Relaxed structures: R-3m Bi4Te3(10-14) on P63/m AcCl3(10-10)

1 cell of Bi4Te3(10-14) on 2 of AcCl3(10-10), with [1-210] along [0001]; the film is strained by +2.2% and +0.6% in the plane and −0.2% along its normal. The learned potential PET-MAD placed the film on the substrate, for up to three pairs of terminations. DFT then relaxed up to 6 Å on each side of the interface, with the rest of the substrate held and the rest of the film rigid, and the same atoms of each slab alone.

The interface (12 Ac, 28 Bi, 36 Cl and 21 Te atoms), relaxed in r2SCAN+rVV10:
97
Lattice="4.5523 0 0 0 15.2194 0 0 0 57.6" pbc="T T F"
Cl 1.136 4.814 6.65
Cl 1.136 12.424 6.65
Cl 1.137 1.808 7.978
Cl 1.137 9.417 7.978
Ac 3.415 3.862 8.336
Ac 3.415 11.472 8.336
Cl 3.415 6.852 8.551
Cl 3.415 14.462 8.551
Cl 1.142 4.593 10.191
Cl 1.142 12.203 10.191
Ac 1.134 0.012 10.386
Ac 1.134 7.621 10.386
Cl 3.417 2.013 10.698
Cl 3.417 9.622 10.698
Cl 3.414 6.41 11.979
Cl 3.414 14.02 11.979
Cl 1.138 1.2 13.123
Cl 1.138 8.81 13.123
Cl 1.138 5.603 14.521
Cl 1.138 13.213 14.521
Ac 3.414 0 14.748
Ac 3.414 7.61 14.748
Cl 3.414 2.998 15.093
Cl 3.414 10.607 15.093
Cl 1.138 0.807 16.599
Cl 1.138 8.417 16.599
Ac 1.138 3.805 16.945
Ac 1.138 11.415 16.945
Cl 3.414 5.812 17.171
Cl 3.414 13.421 17.171
Cl 3.414 2.605 18.569
Cl 3.414 10.215 18.569
Cl 1.138 5.005 19.713
Cl 1.138 12.614 19.713
Cl 1.137 1.836 21.053
Cl 1.139 9.36 21.141
Ac 3.413 3.817 21.317
Ac 3.414 11.408 21.32
Cl 3.413 14.409 21.501
Cl 3.416 6.802 21.746
Cl 1.137 12.179 23.109
Cl 1.137 4.628 23.247
Ac 1.136 15.164 23.414
Cl 3.411 1.937 23.604
Ac 1.142 7.614 23.588
Cl 3.416 9.678 23.827
Cl 3.412 13.917 24.843
Cl 3.421 6.773 25.332
Bi 3.362 3.527 26.613
Te 1.112 1.446 26.752
Bi 3.379 14.59 27.778
Te 1.133 12.459 27.924
Bi 3.382 10.082 28.615
Te 1.125 8.1 29.028
Bi 3.397 4.7 29.367
Bi 1.125 2.821 30.206
Te 3.404 0.045 30.621
Bi 1.128 13.213 31.093
Te 3.413 10.907 31.527
Bi 1.133 8.621 32.125
Te 3.409 6.584 32.758
Bi 1.131 3.622 33.114
Bi 3.408 1.665 33.745
Te 1.132 13.93 34.101
Bi 3.412 11.894 34.725
Te 1.132 9.597 35.241
Bi 3.409 7.301 35.743
Te 1.133 5.264 36.376
Bi 3.407 2.302 36.732
Bi 1.131 0.345 37.363
Te 3.408 12.61 37.72
Bi 1.136 10.574 38.343
Te 3.408 8.277 38.859
Bi 1.133 5.982 39.361
Te 3.409 3.944 39.994
Bi 1.131 0.982 40.35
Bi 3.408 14.245 40.981
Te 1.132 11.29 41.338
Bi 3.412 9.255 41.961
Te 1.132 6.958 42.477
Bi 3.409 4.662 42.98
Te 1.133 2.624 43.612
Bi 3.407 14.882 43.969
Bi 1.131 12.925 44.6
Te 3.408 9.971 44.956
Bi 1.136 7.935 45.579
Te 3.411 5.644 46.144
Bi 1.13 3.336 46.598
Te 3.408 1.286 47.156
Bi 1.129 13.754 47.498
Bi 3.405 11.894 48.36
Te 1.128 8.563 48.601
Bi 3.386 6.566 49.043
Te 1.139 4.162 49.757
Bi 3.391 2.062 49.986
Te 1.135 15.154 51.024
Bi 3.403 13.146 51.09

The strained slab of R-3m Bi4Te3(10-14) alone (28 Bi and 21 Te atoms), relaxed in r2SCAN+rVV10:
49
Lattice="4.5523 0 0 0 15.2194 0 0 0 38.4" pbc="T T F"
Bi 3.382 3.436 6.955
Te 1.113 1.444 7.107
Bi 3.386 14.595 8.049
Te 1.124 12.474 8.278
Bi 3.387 10.11 9.001
Te 1.121 8.133 9.426
Bi 3.397 4.693 9.692
Bi 1.122 2.836 10.547
Te 3.4 0.073 10.885
Bi 1.122 13.248 11.447
Te 3.403 10.948 11.906
Bi 1.126 8.661 12.47
Te 3.402 6.623 13.103
Bi 1.123 3.662 13.459
Bi 3.4 1.705 14.09
Te 1.125 13.969 14.447
Bi 3.405 11.934 15.07
Te 1.124 9.637 15.586
Bi 3.402 7.341 16.088
Te 1.125 5.303 16.721
Bi 3.4 2.342 17.078
Bi 1.124 0.385 17.709
Te 3.401 12.65 18.065
Bi 1.129 10.614 18.688
Te 3.4 8.317 19.204
Bi 1.126 6.021 19.707
Te 3.402 3.984 20.339
Bi 1.123 1.022 20.696
Bi 3.4 14.285 21.327
Te 1.125 11.33 21.683
Bi 3.405 9.294 22.306
Te 1.124 6.997 22.823
Bi 3.402 4.702 23.325
Te 1.125 2.664 23.958
Bi 3.4 14.922 24.314
Bi 1.124 12.965 24.945
Te 3.401 10.01 25.302
Bi 1.129 7.975 25.925
Te 3.403 5.684 26.49
Bi 1.123 3.375 26.943
Te 3.4 1.326 27.501
Bi 1.122 13.794 27.844
Bi 3.397 11.934 28.706
Te 1.12 8.602 28.946
Bi 3.378 6.606 29.388
Te 1.132 4.201 30.102
Bi 3.384 2.101 30.332
Bi 3.396 13.186 31.436
Te 1.127 15.194 31.37
